Relaxed structures from a DFT study of XeF2 adsorbed on α-quartz SiO2(0001) with 9.7 geminal silanols per nm²

They can include metastable forms and reference structures, such as a clean host or a free molecule. Learned potentials proposed many of the starting structures, and made any amorphous part.

A slab (F2H28O84Si35Xe), relaxed in r2SCAN+rVV10 with the first 56 atoms held:
150
Lattice="12.8783 0 0 -6.4392 11.153 0 0 0 30" pbc="T T F"
O 4.898 0.035 5
H 0.004 0.703 5.009
O 0.299 1.628 5
H 8.283 2.296 5.009
O 8.578 3.221 5
H 3.683 3.89 5.009
O 3.978 4.815 5
H -0.916 5.483 5.009
O -0.621 6.408 5
H 7.363 7.076 5.009
O 7.658 8.001 5
H 2.764 8.669 5.009
O 3.058 9.595 5
H -1.836 10.263 5.009
H 6.634 0.006 5.192
H 2.035 1.599 5.192
H 10.314 3.192 5.192
H 5.714 4.786 5.192
H 1.115 6.379 5.192
H -3.485 7.972 5.192
H 4.794 9.565 5.192
O 7.541 0.274 5.441
O 2.942 1.867 5.441
O -1.658 3.46 5.441
O 6.621 5.053 5.441
O 2.022 6.647 5.441
O -2.578 8.24 5.441
O 5.701 9.833 5.441
Si 4.106 0.968 6.098
Si -0.493 2.562 6.098
Si 7.786 4.155 6.098
Si 3.187 5.748 6.098
Si -1.413 7.341 6.098
Si 6.866 8.935 6.098
Si 2.267 10.528 6.098
O 9.677 0.513 6.697
O 5.077 2.107 6.697
O 0.478 3.7 6.697
O 8.757 5.293 6.697
O 4.157 6.887 6.697
O -0.442 8.48 6.697
O -5.042 10.073 6.697
O -0.869 1.538 7.291
O 7.41 3.131 7.291
O 2.81 4.724 7.291
O -1.789 6.317 7.291
O 6.49 7.911 7.291
O 1.891 9.504 7.291
O -2.709 11.097 7.291
Si 10.744 0.739 7.89
Si 6.144 2.333 7.89
Si 1.545 3.926 7.89
Si -3.054 5.519 7.89
Si 5.224 7.113 7.89
Si 0.625 8.706 7.89
Si -3.974 10.299 7.89
O 6.615 0.913 8.487
O 2.015 2.506 8.487
O 10.297 4.1 8.488
O 5.712 5.694 8.474
O 1.096 7.286 8.485
O -3.503 8.88 8.488
O 4.774 10.471 8.485
O 10.063 1.573 9.094
O 5.468 3.169 9.095
O 0.869 4.762 9.097
O 9.144 6.354 9.094
O 4.546 7.944 9.098
O -0.057 9.542 9.094
O -4.652 11.135 9.095
Si 1.744 1.475 9.701
Si 10.021 3.066 9.699
Si 5.432 4.667 9.689
Si 0.828 6.256 9.7
Si -3.775 7.847 9.7
Si 4.504 9.439 9.699
Si -0.096 11.036 9.701
O 3.975 4.89 10.341
O 4.896 0.099 10.385
O 0.292 1.682 10.377
O 8.567 3.275 10.369
O -0.626 6.461 10.374
O 7.65 8.051 10.375
O 3.051 9.644 10.375
O 7.487 0.114 10.821
O 2.885 1.714 10.823
O -1.72 3.296 10.825
O 6.566 4.9 10.818
O 1.969 6.5 10.82
O -2.633 8.082 10.82
O 5.646 9.678 10.817
Si 4.183 1.037 11.494
Si -0.421 2.615 11.49
Si 7.863 4.216 11.482
Si 3.268 5.803 11.472
Si -1.335 7.399 11.484
Si 6.942 8.993 11.484
Si 2.344 10.584 11.486
O 9.852 0.524 11.991
O 5.241 2.138 12.01
O 0.636 3.713 12.007
O 8.937 5.309 11.983
O 4.332 6.889 12.008
O -0.264 8.492 11.992
O -4.864 10.086 11.986
O 2.82 4.93 12.746
O 3.73 0.201 12.802
O -0.866 1.779 12.8
O 7.418 3.386 12.795
O -1.783 6.57 12.798
O 6.489 8.169 12.798
O 1.897 9.754 12.8
Si 10.759 0.881 13.287
Si 6.168 2.488 13.295
Si 1.573 4.065 13.285
Si -3.035 5.665 13.28
Si 5.249 7.255 13.295
Si 0.644 8.853 13.285
Si -3.956 10.442 13.282
O 6.918 1.229 13.985
O 2.277 2.813 14.023
O -2.292 4.417 13.993
O 6.018 6.021 14.004
O 1.373 7.604 14.015
O -3.211 9.193 13.992
O 5.054 10.784 14.006
H 0.981 6.712 14.129
H 6.504 0.366 14.182
H 1.869 1.939 14.181
H 10.178 3.547 14.18
H -0.305 4.803 14.247
H -3.62 8.324 14.179
H 4.647 9.912 14.183
O 1.551 0.176 14.293
H 8.88 1.593 14.277
O 9.835 1.784 14.291
H 4.318 3.231 14.345
O 5.278 3.379 14.333
O 0.65 4.99 14.284
H 5.584 5.184 14.26
H 7.962 6.368 14.275
O 8.918 6.561 14.287
H 3.367 7.949 14.263
O 4.318 8.157 14.299
H -1.233 9.56 14.284
O -0.278 9.754 14.292
H -5.841 11.132 14.279
F 3.392 5.435 15.394
Xe 2.544 6.08 17.102
F 1.72 6.714 18.792

A slab (F2H28O84Si35Xe), relaxed in r2SCAN+rVV10 with the first 56 atoms held:
150
Lattice="12.8783 0 0 -6.4392 11.153 0 0 0 30" pbc="T T F"
O 4.898 0.035 5
H 0.004 0.703 5.009
O 0.299 1.628 5
H 8.283 2.296 5.009
O 8.578 3.221 5
H 3.683 3.89 5.009
O 3.978 4.815 5
H -0.916 5.483 5.009
O -0.621 6.408 5
H 7.363 7.076 5.009
O 7.658 8.001 5
H 2.764 8.669 5.009
O 3.058 9.595 5
H -1.836 10.263 5.009
H 6.634 0.006 5.192
H 2.035 1.599 5.192
H 10.314 3.192 5.192
H 5.714 4.786 5.192
H 1.115 6.379 5.192
H -3.485 7.972 5.192
H 4.794 9.565 5.192
O 7.541 0.274 5.441
O 2.942 1.867 5.441
O -1.658 3.46 5.441
O 6.621 5.053 5.441
O 2.022 6.647 5.441
O -2.578 8.24 5.441
O 5.701 9.833 5.441
Si 4.106 0.968 6.098
Si -0.493 2.562 6.098
Si 7.786 4.155 6.098
Si 3.187 5.748 6.098
Si -1.413 7.341 6.098
Si 6.866 8.935 6.098
Si 2.267 10.528 6.098
O 9.677 0.513 6.697
O 5.077 2.107 6.697
O 0.478 3.7 6.697
O 8.757 5.293 6.697
O 4.157 6.887 6.697
O -0.442 8.48 6.697
O -5.042 10.073 6.697
O -0.869 1.538 7.291
O 7.41 3.131 7.291
O 2.81 4.724 7.291
O -1.789 6.317 7.291
O 6.49 7.911 7.291
O 1.891 9.504 7.291
O -2.709 11.097 7.291
Si 10.744 0.739 7.89
Si 6.144 2.333 7.89
Si 1.545 3.926 7.89
Si -3.054 5.519 7.89
Si 5.224 7.113 7.89
Si 0.625 8.706 7.89
Si -3.974 10.299 7.89
O 6.614 0.913 8.487
O 2.017 2.507 8.487
O 10.312 4.1 8.474
O 5.695 5.693 8.485
O 1.097 7.287 8.487
O -3.506 8.877 8.485
O 4.776 10.473 8.487
O 10.067 1.575 9.094
O 5.468 3.169 9.097
O 0.866 4.761 9.095
O 9.146 6.35 9.098
O 4.542 7.949 9.094
O -0.053 9.542 9.095
O -4.655 11.133 9.094
Si 1.742 1.473 9.699
Si 10.032 3.073 9.688
Si 5.427 4.663 9.7
Si 0.826 6.254 9.7
Si -3.775 7.845 9.699
Si 4.505 9.442 9.701
Si -0.095 11.035 9.701
O 8.574 3.297 10.342
O 4.891 0.087 10.376
O 0.288 1.681 10.37
O 3.974 4.867 10.375
O -0.627 6.459 10.375
O 7.651 8.048 10.376
O 3.057 9.658 10.384
O 7.484 0.12 10.823
O 2.881 1.703 10.823
O -1.713 3.307 10.817
O 6.569 4.908 10.819
O 1.968 6.489 10.82
O -2.632 8.084 10.817
O 5.648 9.673 10.821
Si 4.178 1.021 11.489
Si -0.416 2.622 11.482
Si 7.868 4.212 11.471
Si 3.265 5.806 11.486
Si -1.336 7.4 11.483
Si 6.944 8.988 11.486
Si 2.343 10.597 11.493
O 9.841 0.544 12.009
O 5.238 2.116 12.004
O 0.658 3.715 11.983
O 8.931 5.297 12.009
O 4.337 6.897 11.994
O -0.265 8.494 11.986
O -4.865 10.082 11.991
O 7.419 3.337 12.745
O 3.732 0.187 12.8
O -0.862 1.795 12.795
O 2.816 4.977 12.799
O -1.788 6.574 12.796
O 6.496 8.16 12.801
O 1.89 9.761 12.802
Si 10.768 0.894 13.295
Si 6.171 2.472 13.283
Si 1.564 4.071 13.28
Si -3.029 5.663 13.295
Si 5.243 7.261 13.288
Si 0.642 8.851 13.282
Si -3.958 10.44 13.287
O 6.875 1.225 14.031
O 2.307 2.823 13.992
O -2.264 4.425 14.003
O 5.968 6.015 14.027
O 1.385 7.601 13.994
O -3.222 9.192 14.006
O 5.079 10.79 13.987
H 5.577 5.123 14.138
H 6.47 0.347 14.18
H 1.899 1.953 14.178
H 4.288 3.208 14.239
H 0.976 6.732 14.179
H -3.627 8.318 14.181
H 4.665 9.925 14.18
O 1.557 0.19 14.29
H 8.913 1.64 14.333
O 9.874 1.784 14.332
O 5.244 3.395 14.281
H 10.18 3.588 14.257
H -0.318 4.774 14.275
O 0.638 4.967 14.287
H 7.981 6.345 14.302
O 8.927 6.572 14.299
H 3.365 7.973 14.281
O 4.319 8.168 14.289
H -1.242 9.543 14.278
O -0.289 9.742 14.291
H -5.838 11.152 14.276
F 7.962 3.86 15.386
Xe 7.049 4.151 17.157
F 6.167 4.433 18.912

A slab (F2H28O84Si35Xe), relaxed in r2SCAN+rVV10 with the first 56 atoms held:
150
Lattice="12.8783 0 0 -6.4392 11.153 0 0 0 30" pbc="T T F"
O 4.898 0.035 5
H 0.004 0.703 5.009
O 0.299 1.628 5
H 8.283 2.296 5.009
O 8.578 3.221 5
H 3.683 3.89 5.009
O 3.978 4.815 5
H -0.916 5.483 5.009
O -0.621 6.408 5
H 7.363 7.076 5.009
O 7.658 8.001 5
H 2.764 8.669 5.009
O 3.058 9.595 5
H -1.836 10.263 5.009
H 6.634 0.006 5.192
H 2.035 1.599 5.192
H 10.314 3.192 5.192
H 5.714 4.786 5.192
H 1.115 6.379 5.192
H -3.485 7.972 5.192
H 4.794 9.565 5.192
O 7.541 0.274 5.441
O 2.942 1.867 5.441
O -1.658 3.46 5.441
O 6.621 5.053 5.441
O 2.022 6.647 5.441
O -2.578 8.24 5.441
O 5.701 9.833 5.441
Si 4.106 0.968 6.098
Si -0.493 2.562 6.098
Si 7.786 4.155 6.098
Si 3.187 5.748 6.098
Si -1.413 7.341 6.098
Si 6.866 8.935 6.098
Si 2.267 10.528 6.098
O 9.677 0.513 6.697
O 5.077 2.107 6.697
O 0.478 3.7 6.697
O 8.757 5.293 6.697
O 4.157 6.887 6.697
O -0.442 8.48 6.697
O -5.042 10.073 6.697
O -0.869 1.538 7.291
O 7.41 3.131 7.291
O 2.81 4.724 7.291
O -1.789 6.317 7.291
O 6.49 7.911 7.291
O 1.891 9.504 7.291
O -2.709 11.097 7.291
Si 10.744 0.739 7.89
Si 6.144 2.333 7.89
Si 1.545 3.926 7.89
Si -3.054 5.519 7.89
Si 5.224 7.113 7.89
Si 0.625 8.706 7.89
Si -3.974 10.299 7.89
O 6.614 0.91 8.478
O 2.011 2.507 8.491
O 10.302 4.101 8.485
O 5.711 5.691 8.469
O 1.099 7.289 8.493
O -3.5 8.885 8.498
O 4.775 10.47 8.483
O 10.072 1.578 9.098
O 5.459 3.163 9.091
O 0.867 4.761 9.096
O 9.146 6.354 9.092
O 4.546 7.942 9.098
O -0.056 9.54 9.094
O -4.658 11.143 9.093
Si 1.745 1.481 9.71
Si 10.033 3.074 9.703
Si 5.419 4.662 9.679
Si 0.819 6.254 9.703
Si -3.772 7.844 9.705
Si 4.505 9.438 9.696
Si -0.096 11.034 9.692
O 3.957 4.89 10.319
O 4.894 0.087 10.375
O 0.312 1.708 10.423
O 8.577 3.289 10.373
O -0.638 6.457 10.369
O 7.643 8.043 10.362
O 3.047 9.639 10.363
O 7.489 0.126 10.805
O 2.899 1.718 10.819
O -1.706 3.315 10.825
O 6.54 4.885 10.818
O 1.95 6.482 10.838
O -2.637 8.072 10.835
O 5.647 9.676 10.815
Si 4.192 1.03 11.484
Si -0.418 2.648 11.524
Si 7.855 4.23 11.474
Si 3.268 5.8 11.463
Si -1.343 7.375 11.5
Si 6.943 8.983 11.475
Si 2.343 10.588 11.467
O 9.864 0.524 11.961
O 5.263 2.12 11.994
O 8.885 5.363 11.967
O 4.33 6.897 11.977
O -0.269 8.464 12.013
O -4.848 10.067 11.97
O 0.629 3.746 12.07
O 3.734 0.204 12.797
O -0.891 1.807 12.824
O 7.426 3.388 12.79
O 2.869 4.916 12.754
O -1.794 6.526 12.797
O 6.49 8.162 12.79
O 1.887 9.774 12.784
Si 10.753 0.863 13.271
Si 6.185 2.476 13.279
Si 1.609 4.078 13.319
Si -3.073 5.658 13.276
Si 5.236 7.26 13.274
Si 0.654 8.853 13.287
Si -3.943 10.426 13.266
O 6.928 1.219 13.981
O -2.449 4.356 13.975
O 5.971 6.013 13.995
O 1.429 7.636 14.013
O -3.199 9.192 13.993
O 5.094 10.774 13.962
H 1.886 1.889 14.094
O 2.264 2.792 14.054
H 9.978 3.513 14.146
H 6.514 0.35 14.166
H 5.566 5.144 14.182
H 1.059 6.75 14.218
H -3.599 8.312 14.168
H 4.691 9.909 14.185
H -5.847 11.088 14.224
O 1.54 0.167 14.256
H 8.839 1.476 14.268
O 9.793 1.676 14.317
H 4.316 3.155 14.309
O 5.266 3.36 14.306
H 7.961 6.415 14.294
O 8.915 6.608 14.274
H 3.355 7.98 14.265
O 4.313 8.166 14.275
H -1.225 9.558 14.282
O -0.272 9.758 14.29
O 0.859 5.064 14.375
H 0.242 4.682 15.024
F -0.457 3.833 16.396
Xe -0.377 1.825 16.664
F 6.146 11.024 16.942

A slab (F2H28O84Si35Xe), relaxed in r2SCAN+rVV10 with the first 56 atoms held:
150
Lattice="12.8783 0 0 -6.4392 11.153 0 0 0 30" pbc="T T F"
O 4.898 0.035 5
H 0.004 0.703 5.009
O 0.299 1.628 5
H 8.283 2.296 5.009
O 8.578 3.221 5
H 3.683 3.89 5.009
O 3.978 4.815 5
H -0.916 5.483 5.009
O -0.621 6.408 5
H 7.363 7.076 5.009
O 7.658 8.001 5
H 2.764 8.669 5.009
O 3.058 9.595 5
H -1.836 10.263 5.009
H 6.634 0.006 5.192
H 2.035 1.599 5.192
H 10.314 3.192 5.192
H 5.714 4.786 5.192
H 1.115 6.379 5.192
H -3.485 7.972 5.192
H 4.794 9.565 5.192
O 7.541 0.274 5.441
O 2.942 1.867 5.441
O -1.658 3.46 5.441
O 6.621 5.053 5.441
O 2.022 6.647 5.441
O -2.578 8.24 5.441
O 5.701 9.833 5.441
Si 4.106 0.968 6.098
Si -0.493 2.562 6.098
Si 7.786 4.155 6.098
Si 3.187 5.748 6.098
Si -1.413 7.341 6.098
Si 6.866 8.935 6.098
Si 2.267 10.528 6.098
O 9.677 0.513 6.697
O 5.077 2.107 6.697
O 0.478 3.7 6.697
O 8.757 5.293 6.697
O 4.157 6.887 6.697
O -0.442 8.48 6.697
O -5.042 10.073 6.697
O -0.869 1.538 7.291
O 7.41 3.131 7.291
O 2.81 4.724 7.291
O -1.789 6.317 7.291
O 6.49 7.911 7.291
O 1.891 9.504 7.291
O -2.709 11.097 7.291
Si 10.744 0.739 7.89
Si 6.144 2.333 7.89
Si 1.545 3.926 7.89
Si -3.054 5.519 7.89
Si 5.224 7.113 7.89
Si 0.625 8.706 7.89
Si -3.974 10.299 7.89
O 6.63 0.914 8.475
O 2.014 2.505 8.482
O 10.297 4.1 8.488
O 5.695 5.692 8.486
O 1.096 7.286 8.486
O -3.503 8.879 8.487
O 4.777 10.473 8.489
O 10.066 1.575 9.095
O 5.465 3.164 9.097
O 0.865 4.761 9.095
O 9.146 6.355 9.095
O 4.543 7.947 9.094
O -0.053 9.542 9.094
O -4.651 11.134 9.097
Si 1.746 1.476 9.698
Si 10.025 3.068 9.7
Si 5.424 4.66 9.699
Si 0.826 6.255 9.7
Si -3.774 7.848 9.701
Si 4.502 9.44 9.701
Si -0.088 11.04 9.69
O 4.894 0.111 10.346
O 0.294 1.681 10.376
O 8.573 3.273 10.376
O 3.971 4.865 10.373
O -0.624 6.468 10.379
O 7.651 8.054 10.376
O 3.048 9.647 10.374
O 7.485 0.119 10.818
O 2.888 1.724 10.815
O -1.71 3.304 10.821
O 6.566 4.896 10.818
O 1.968 6.488 10.819
O -2.634 8.085 10.823
O 5.641 9.669 10.825
Si 4.187 1.032 11.471
Si -0.413 2.621 11.487
Si 7.862 4.212 11.485
Si 3.264 5.804 11.485
Si -1.334 7.406 11.489
Si 6.938 8.986 11.49
Si 2.342 10.588 11.485
O 9.854 0.528 11.986
O 5.25 2.119 12.004
O 0.657 3.712 11.997
O 8.932 5.308 11.989
O 4.335 6.898 11.988
O -0.273 8.505 12.002
O -4.878 10.081 12.005
O 3.736 0.163 12.749
O -0.865 1.791 12.799
O 7.413 3.384 12.797
O 2.817 4.976 12.798
O -1.786 6.573 12.799
O 6.494 8.152 12.8
O 1.895 9.76 12.799
Si 10.762 0.886 13.281
Si 6.167 2.476 13.294
Si 1.571 4.069 13.289
Si -3.037 5.667 13.282
Si 5.241 7.252 13.286
Si 0.651 8.85 13.292
Si -3.951 10.448 13.283
O 6.927 1.226 13.988
O 2.307 2.824 14.012
O -2.302 4.42 14.002
O 5.976 6.003 14.004
O 1.408 7.596 13.981
O -3.235 9.205 14.037
O 5.066 10.789 13.993
H 0.603 0.015 14.244
H 1.911 1.947 14.182
H 10.169 3.549 14.181
H 5.57 5.132 14.187
H 0.996 6.731 14.18
H -3.633 8.32 14.171
H 4.658 9.919 14.178
O 1.559 0.198 14.291
H 6.48 0.4 14.254
H 8.882 1.586 14.276
O 9.836 1.782 14.289
O 5.257 3.381 14.307
H -0.306 4.78 14.286
O 0.648 4.972 14.295
H 7.963 6.374 14.279
O 8.916 6.573 14.284
H 3.362 7.962 14.275
O 4.317 8.156 14.289
H -1.226 9.587 14.27
O -0.265 9.717 14.332
H 4.317 3.134 14.361
F 4.274 0.63 15.436
Xe -2.814 10.961 17.157
F -3.438 10.158 18.86
